Relaxed structures from a DFT study of CHCHCH adsorbed on Si-terminated CoSi2(111)

They can include metastable forms and reference structures, such as a clean host or a free molecule. Learned potentials proposed many of the starting structures, and made any amorphous part.

A slab (C3Co36H3Si72), relaxed in rev-vdW-DF2 with the first 54 atoms held:
114
Lattice="11.3475 0 0 -5.6737 9.8272 0 0 0 27.5" pbc="T T F"
Si 0 2.184 6
Si 3.783 2.184 6
Si 7.565 2.184 6
Si -1.891 5.46 6
Si 1.891 5.46 6
Si 5.674 5.46 6
Si -3.782 8.735 6
Si 0 8.735 6
Si 3.783 8.735 6
Co 1.891 1.092 6.772
Co 5.674 1.092 6.772
Co 9.456 1.092 6.772
Co 0 4.368 6.772
Co 3.783 4.368 6.772
Co 7.565 4.368 6.772
Co -1.891 7.643 6.772
Co 1.891 7.643 6.772
Co 5.674 7.643 6.772
Si 0 0 7.544
Si 3.783 0 7.544
Si 7.565 0 7.544
Si -1.891 3.276 7.544
Si 1.891 3.276 7.544
Si 5.674 3.276 7.544
Si -3.783 6.552 7.544
Si 0 6.552 7.544
Si 3.783 6.552 7.544
Si 1.891 1.092 9.088
Si 5.674 1.092 9.088
Si 9.456 1.092 9.088
Si 0 4.368 9.088
Si 3.783 4.368 9.088
Si 7.565 4.368 9.088
Si -1.891 7.643 9.088
Si 1.891 7.643 9.088
Si 5.674 7.643 9.088
Co 0 0 9.861
Co 3.783 0 9.861
Co 7.565 0 9.861
Co -1.891 3.276 9.861
Co 1.891 3.276 9.861
Co 5.674 3.276 9.861
Co -3.783 6.552 9.861
Co 0 6.552 9.861
Co 3.783 6.552 9.861
Si 0 2.184 10.633
Si 3.783 2.184 10.633
Si 7.565 2.184 10.633
Si -1.891 5.46 10.633
Si 1.891 5.46 10.633
Si 5.674 5.46 10.633
Si -3.782 8.735 10.633
Si 0 8.735 10.633
Si 3.783 8.735 10.633
Si -1.855 3.262 12.19
Si 1.925 3.256 12.189
Si 5.699 3.254 12.191
Si -3.753 6.535 12.184
Si 0.027 6.535 12.193
Si 3.813 6.533 12.19
Si -5.638 9.806 12.194
Si -1.864 9.804 12.185
Si 1.924 9.81 12.191
Co 0.032 2.169 12.941
Co 7.598 2.171 12.926
Co -1.867 5.444 12.936
Co 1.919 5.441 12.938
Co 5.698 5.441 12.942
Co 0.033 8.72 12.937
Co 3.811 8.719 12.939
Co 3.805 2.162 12.963
Co -3.757 8.713 12.957
Si 1.909 1.07 13.705
Si 5.7 1.076 13.69
Si 9.479 1.079 13.704
Si 0.02 4.357 13.706
Si 3.802 4.354 13.707
Si 7.586 4.357 13.703
Si -1.86 7.633 13.72
Si 1.915 7.629 13.708
Si 5.699 7.629 13.708
Si 7.594 2.192 15.233
Si -1.879 5.449 15.243
Si 1.925 5.446 15.244
Si 5.678 5.439 15.248
Si 0.015 2.176 15.253
Si 3.806 2.158 15.293
Si -3.712 8.701 15.274
Si 0.029 8.714 15.262
Si 3.814 8.721 15.251
Co 1.888 1.072 15.993
Co 5.722 1.088 15.975
Co 9.465 1.091 16.008
Co 0.012 4.36 16.014
Co 3.8 4.352 16.017
Co 7.584 4.383 16.006
Co 1.93 7.632 16.018
Co 5.725 7.626 16.01
Co -1.807 7.606 16.054
Si 5.653 9.814 16.646
Si 3.85 0.004 16.711
Si -1.889 3.273 16.673
Si 1.892 3.278 16.669
Si 5.708 3.265 16.665
Si 0.073 6.524 16.668
Si 3.812 6.552 16.683
Si 1.915 9.823 16.675
Si 7.564 6.546 16.775
C -2.441 7.205 17.973
H -2.084 6.301 18.499
C -2.375 9.639 18.471
C -2.592 8.346 18.856
H 3.175 0.639 19.174
H -2.854 8.133 19.902

A slab (C3Co36H3Si72), relaxed in rev-vdW-DF2 with the first 54 atoms held:
114
Lattice="11.3475 0 0 -5.6737 9.8272 0 0 0 27.5" pbc="T T F"
Si 0 2.184 6
Si 3.783 2.184 6
Si 7.565 2.184 6
Si -1.891 5.46 6
Si 1.891 5.46 6
Si 5.674 5.46 6
Si -3.782 8.735 6
Si 0 8.735 6
Si 3.783 8.735 6
Co 1.891 1.092 6.772
Co 5.674 1.092 6.772
Co 9.456 1.092 6.772
Co 0 4.368 6.772
Co 3.783 4.368 6.772
Co 7.565 4.368 6.772
Co -1.891 7.643 6.772
Co 1.891 7.643 6.772
Co 5.674 7.643 6.772
Si 0 0 7.544
Si 3.783 0 7.544
Si 7.565 0 7.544
Si -1.891 3.276 7.544
Si 1.891 3.276 7.544
Si 5.674 3.276 7.544
Si -3.783 6.552 7.544
Si 0 6.552 7.544
Si 3.783 6.552 7.544
Si 1.891 1.092 9.088
Si 5.674 1.092 9.088
Si 9.456 1.092 9.088
Si 0 4.368 9.088
Si 3.783 4.368 9.088
Si 7.565 4.368 9.088
Si -1.891 7.643 9.088
Si 1.891 7.643 9.088
Si 5.674 7.643 9.088
Co 0 0 9.861
Co 3.783 0 9.861
Co 7.565 0 9.861
Co -1.891 3.276 9.861
Co 1.891 3.276 9.861
Co 5.674 3.276 9.861
Co -3.783 6.552 9.861
Co 0 6.552 9.861
Co 3.783 6.552 9.861
Si 0 2.184 10.633
Si 3.783 2.184 10.633
Si 7.565 2.184 10.633
Si -1.891 5.46 10.633
Si 1.891 5.46 10.633
Si 5.674 5.46 10.633
Si -3.782 8.735 10.633
Si 0 8.735 10.633
Si 3.783 8.735 10.633
Si -1.863 3.266 12.186
Si 1.917 3.262 12.192
Si 5.709 3.26 12.191
Si -3.751 6.527 12.191
Si 0.024 6.532 12.185
Si 3.818 6.512 12.198
Si -5.653 9.809 12.188
Si -1.865 9.811 12.186
Si 1.924 9.825 12.194
Co 0.021 2.169 12.93
Co 3.812 2.17 12.929
Co 1.91 5.441 12.948
Co -3.765 8.721 12.924
Co 0.03 8.727 12.932
Co 3.805 8.703 12.924
Co 7.595 2.191 12.965
Co -1.868 5.441 12.952
Co 5.72 5.429 12.965
Si 1.914 1.08 13.695
Si 5.698 1.087 13.705
Si 9.479 1.07 13.69
Si 0.019 4.344 13.735
Si 3.804 4.354 13.713
Si -1.872 7.635 13.685
Si 1.904 7.625 13.71
Si 5.694 7.625 13.711
Si 7.601 4.363 13.785
Si 0.041 2.154 15.237
Si 3.806 2.167 15.238
Si -1.839 5.449 15.241
Si -3.774 8.728 15.228
Si 3.776 8.685 15.232
Si 0.011 8.758 15.237
Si 7.597 2.19 15.282
Si 1.881 5.437 15.268
Si 5.729 5.431 15.287
Co 9.477 1.025 15.977
Co 1.915 1.069 16.001
Co 5.703 1.103 16.015
Co 3.799 4.364 16.013
Co -1.874 7.638 15.973
Co 1.865 7.608 16.017
Co 5.673 7.628 16.02
Co 0.011 4.3 16.095
Co 7.639 4.405 16.167
Si 9.497 3.124 16.686
Si 1.945 3.228 16.667
Si 5.659 3.274 16.693
Si 3.77 6.548 16.682
Si -3.774 6.633 16.687
Si -5.655 9.806 16.679
Si -1.875 9.819 16.683
Si 1.903 9.793 16.667
Si -0.038 6.573 16.756
C -0.225 5.105 17.98
C 8.839 4.069 18.16
C -1.443 4.809 18.677
H 0.643 5.173 18.656
H 8.037 3.781 18.842
H -1.491 5.099 19.737

A slab (C3Co36H3Si72), relaxed in rev-vdW-DF2 with the first 54 atoms held:
114
Lattice="11.3475 0 0 -5.6737 9.8272 0 0 0 27.5" pbc="T T F"
Si 0 2.184 6
Si 3.783 2.184 6
Si 7.565 2.184 6
Si -1.891 5.46 6
Si 1.891 5.46 6
Si 5.674 5.46 6
Si -3.782 8.735 6
Si 0 8.735 6
Si 3.783 8.735 6
Co 1.891 1.092 6.772
Co 5.674 1.092 6.772
Co 9.456 1.092 6.772
Co 0 4.368 6.772
Co 3.783 4.368 6.772
Co 7.565 4.368 6.772
Co -1.891 7.643 6.772
Co 1.891 7.643 6.772
Co 5.674 7.643 6.772
Si 0 0 7.544
Si 3.783 0 7.544
Si 7.565 0 7.544
Si -1.891 3.276 7.544
Si 1.891 3.276 7.544
Si 5.674 3.276 7.544
Si -3.783 6.552 7.544
Si 0 6.552 7.544
Si 3.783 6.552 7.544
Si 1.891 1.092 9.088
Si 5.674 1.092 9.088
Si 9.456 1.092 9.088
Si 0 4.368 9.088
Si 3.783 4.368 9.088
Si 7.565 4.368 9.088
Si -1.891 7.643 9.088
Si 1.891 7.643 9.088
Si 5.674 7.643 9.088
Co 0 0 9.861
Co 3.783 0 9.861
Co 7.565 0 9.861
Co -1.891 3.276 9.861
Co 1.891 3.276 9.861
Co 5.674 3.276 9.861
Co -3.783 6.552 9.861
Co 0 6.552 9.861
Co 3.783 6.552 9.861
Si 0 2.184 10.633
Si 3.783 2.184 10.633
Si 7.565 2.184 10.633
Si -1.891 5.46 10.633
Si 1.891 5.46 10.633
Si 5.674 5.46 10.633
Si -3.782 8.735 10.633
Si 0 8.735 10.633
Si 3.783 8.735 10.633
Si -1.872 3.258 12.188
Si 1.917 3.26 12.186
Si 5.706 3.275 12.194
Si -3.755 6.543 12.186
Si 0.025 6.538 12.192
Si 3.817 6.536 12.191
Si -5.643 9.804 12.191
Si -1.867 9.809 12.185
Si 1.926 9.788 12.198
Co 0.016 2.17 12.924
Co 3.812 2.177 12.932
Co 7.587 2.152 12.925
Co -1.871 5.446 12.93
Co 1.92 5.446 12.929
Co 0.019 8.718 12.948
Co 5.704 5.468 12.965
Co -3.759 8.718 12.952
Co 3.827 8.706 12.965
Si 1.91 1.084 13.685
Si 5.686 1.075 13.71
Si 9.476 1.075 13.711
Si 7.587 4.347 13.691
Si 0.022 4.357 13.695
Si 3.806 4.364 13.705
Si -1.873 7.621 13.736
Si 1.912 7.631 13.713
Si 5.709 7.64 13.785
Si 7.558 2.135 15.232
Si 0.007 2.178 15.228
Si 3.792 2.208 15.236
Si -1.852 5.431 15.237
Si 1.913 5.444 15.238
Si -3.731 8.726 15.24
Si 5.705 5.468 15.281
Si -0.011 8.713 15.268
Si 3.837 8.708 15.287
Co 1.907 1.088 15.972
Co 5.646 1.058 16.017
Co 9.454 1.078 16.02
Co 0.022 4.346 16.001
Co 7.585 4.303 15.978
Co 3.811 4.38 16.015
Co 1.907 7.641 16.013
Co -1.881 7.578 16.096
Co 5.747 7.683 16.166
Si 0.008 0.083 16.686
Si 5.684 3.243 16.667
Si -1.874 3.256 16.68
Si 1.906 3.269 16.683
Si 7.604 6.402 16.688
Si 0.053 6.505 16.667
Si 3.767 6.551 16.693
Si 1.878 9.825 16.682
Si 3.743 0.023 16.754
C -2.12 8.383 17.979
C 6.943 7.35 18.158
C -3.34 8.091 18.675
H -1.253 8.451 18.657
H 6.14 7.065 18.84
H -3.39 8.386 19.734

A slab (C3Co36H3Si72), relaxed in rev-vdW-DF2 with the first 54 atoms held:
114
Lattice="11.3475 0 0 -5.6737 9.8272 0 0 0 27.5" pbc="T T F"
Si 0 2.184 6
Si 3.783 2.184 6
Si 7.565 2.184 6
Si -1.891 5.46 6
Si 1.891 5.46 6
Si 5.674 5.46 6
Si -3.782 8.735 6
Si 0 8.735 6
Si 3.783 8.735 6
Co 1.891 1.092 6.772
Co 5.674 1.092 6.772
Co 9.456 1.092 6.772
Co 0 4.368 6.772
Co 3.783 4.368 6.772
Co 7.565 4.368 6.772
Co -1.891 7.643 6.772
Co 1.891 7.643 6.772
Co 5.674 7.643 6.772
Si 0 0 7.544
Si 3.783 0 7.544
Si 7.565 0 7.544
Si -1.891 3.276 7.544
Si 1.891 3.276 7.544
Si 5.674 3.276 7.544
Si -3.783 6.552 7.544
Si 0 6.552 7.544
Si 3.783 6.552 7.544
Si 1.891 1.092 9.088
Si 5.674 1.092 9.088
Si 9.456 1.092 9.088
Si 0 4.368 9.088
Si 3.783 4.368 9.088
Si 7.565 4.368 9.088
Si -1.891 7.643 9.088
Si 1.891 7.643 9.088
Si 5.674 7.643 9.088
Co 0 0 9.861
Co 3.783 0 9.861
Co 7.565 0 9.861
Co -1.891 3.276 9.861
Co 1.891 3.276 9.861
Co 5.674 3.276 9.861
Co -3.783 6.552 9.861
Co 0 6.552 9.861
Co 3.783 6.552 9.861
Si 0 2.184 10.633
Si 3.783 2.184 10.633
Si 7.565 2.184 10.633
Si -1.891 5.46 10.633
Si 1.891 5.46 10.633
Si 5.674 5.46 10.633
Si -3.782 8.735 10.633
Si 0 8.735 10.633
Si 3.783 8.735 10.633
Si -1.864 3.26 12.187
Si 1.905 3.269 12.191
Si 5.704 3.269 12.182
Si -3.756 6.528 12.195
Si 0.029 6.517 12.191
Si 3.826 6.547 12.205
Si -5.653 9.813 12.196
Si -1.865 9.809 12.182
Si 1.926 9.813 12.183
Co 0.012 2.171 12.94
Co 3.795 2.183 12.92
Co 7.597 2.178 12.928
Co -1.872 5.434 12.942
Co 1.928 5.451 12.945
Co -3.761 8.72 12.928
Co 0.032 8.7 12.918
Co 5.712 5.438 12.975
Co 3.806 8.739 12.972
Si 5.686 1.073 13.621
Si 1.901 1.08 13.698
Si 0.026 4.359 13.722
Si 3.809 4.358 13.726
Si -1.877 7.625 13.698
Si 1.917 7.636 13.726
Si 5.693 7.633 13.722
Si 9.473 1.093 13.76
Si 7.594 4.348 13.764
Si 7.538 2.148 15.197
Si 0.016 2.175 15.248
Si 3.757 2.165 15.219
Si -3.759 8.724 15.239
Si -0.009 8.69 15.217
Si -1.871 5.445 15.251
Si 5.735 5.412 15.308
Si 1.957 5.474 15.258
Si 3.791 8.779 15.306
Co 5.633 1.048 15.872
Co 1.887 1.085 16.007
Co 3.842 4.338 16.043
Co 0.076 4.389 16.03
Co -1.879 7.612 16.009
Co 5.689 7.631 16.022
Co 1.914 7.676 16.042
Co 9.444 1.168 16.141
Co 7.642 4.29 16.144
Si -1.75 3.34 16.674
Si 1.932 3.267 16.697
Si 3.794 6.544 16.683
Si -3.763 6.562 16.679
Si 0.028 6.567 16.696
Si -5.643 9.814 16.677
Si -1.895 9.81 16.656
Si 7.464 0.042 16.751
Si 5.675 3.138 16.755
C 8.418 1.148 18.008
C 7.108 3.415 18.012
C 7.81 2.308 18.576
H 8.974 0.568 18.754
H 6.882 4.185 18.76
H 7.892 2.353 19.672
